Relaxed crystal structures

Ca2Ga2Te (R-3m), relaxed in r2SCAN:
{"group": "R-3m", "cell": {"a": 4.301, "c": 24.887}, "sites": [["Te", "3a", 0, 0, 0], ["Ca", "6c", 0, 0, 0.411], ["Ga", "6c", 0, 0, 0.1683]]}

Ca5Ga6Te2 (R-3m), relaxed in r2SCAN:
{"group": "R-3m", "cell": {"a": 4.293, "c": 62.658}, "sites": [["Ca", "3a", 0, 0, 0], ["Ca", "6c", 0, 0, 0.3946], ["Ca", "6c", 0, 0, 0.4652], ["Te", "6c", 0, 0, 0.6972], ["Ga", "6c", 0, 0, 0.096], ["Ga", "6c", 0, 0, 0.7644], ["Ga", "6c", 0, 0, 0.8322]]}

Ca2Ga2Sb (R-3m), relaxed in r2SCAN:
{"group": "R-3m", "cell": {"a": 4.567, "c": 21.429}, "sites": [["Sb", "3a", 0, 0, 0], ["Ca", "6c", 0, 0, 0.4073], ["Ga", "6c", 0, 0, 0.1552]]}

Ca5Ga6As2 (R-3m), relaxed in r2SCAN:
{"group": "R-3m", "cell": {"a": 4.506, "c": 50.08}, "sites": [["Ca", "3a", 0, 0, 0], ["Ca", "6c", 0, 0, 0.3895], ["Ca", "6c", 0, 0, 0.4635], ["As", "6c", 0, 0, 0.7002], ["Ga", "6c", 0, 0, 0.7554], ["Ga", "6c", 0, 0, 0.1015], ["Ga", "6c", 0, 0, 0.1599]]}

Ca2Ga2As (P-3m1), relaxed in r2SCAN:
{"group": "P-3m1", "cell": {"a": 4.509, "c": 19.845}, "sites": [["As", "1a", 0, 0, 0], ["Ca", "2d", "2/3", "1/3", 0.0753], ["As", "2d", "1/3", "2/3", 0.1657], ["Ca", "2c", 0, 0, 0.2166], ["Ga", "2d", "1/3", "2/3", 0.3001], ["Ga", "2d", "2/3", "1/3", 0.3339], ["Ca", "2c", 0, 0, 0.4068], ["Ga", "2d", "2/3", "1/3", 0.4826]]}

Ca2Ga2As (R-3m), relaxed in r2SCAN:
{"group": "R-3m", "cell": {"a": 4.478, "c": 40.544}, "sites": [["Ca", "3a", 0, 0, 0], ["Ca", "3b", 0, 0, 0.5], ["Ca", "6c", 0, 0, 0.4032], ["As", "6c", 0, 0, 0.7083], ["Ga", "6c", 0, 0, 0.7811], ["Ga", "6c", 0, 0, 0.1254]]}

Ca3Ga4As (R-3m), relaxed in r2SCAN:
{"group": "R-3m", "cell": {"a": 4.449, "c": 63.474}, "sites": [["Ca", "3a", 0, 0, 0], ["Ca", "3b", 0, 0, 0.5], ["Ca", "6c", 0, 0, 0.3783], ["Ca", "6c", 0, 0, 0.4381], ["As", "6c", 0, 0, 0.6933], ["Ga", "6c", 0, 0, 0.7378], ["Ga", "6c", 0, 0, 0.0803], ["Ga", "6c", 0, 0, 0.1309], ["Ga", "6c", 0, 0, 0.8036]]}

Ca4Ga3Te (Cmcm), relaxed in r2SCAN:
{"group": "Cmcm", "cell": {"a": 4.484, "b": 46.398, "c": 4.323}, "sites": [["Ga", "4c", 0, 0.485, 0.25], ["Ca", "4c", 0, 0.0338, 0.25], ["Ca", "4c", 0, 0.4145, 0.25], ["Ga", "4c", 0, 0.1044, 0.25], ["Ga", "4c", 0, 0.8648, 0.25], ["Ca", "4c", 0, 0.6514, 0.25], ["Te", "4c", 0, 0.7179, 0.25], ["Ca", "4c", 0, 0.788, 0.25]]}

Ca4Ga3Te (Cmcm), relaxed in PBE:
{"group": "Cmcm", "cell": {"a": 4.352, "b": 47.204, "c": 4.411}, "sites": [["Ga", "4c", 0, 0.4842, 0.25], ["Ca", "4c", 0, 0.0346, 0.25], ["Ca", "4c", 0, 0.4143, 0.25], ["Ga", "4c", 0, 0.1038, 0.25], ["Ga", "4c", 0, 0.863, 0.25], ["Ca", "4c", 0, 0.6527, 0.25], ["Te", "4c", 0, 0.7184, 0.25], ["Ca", "4c", 0, 0.7877, 0.25]]}
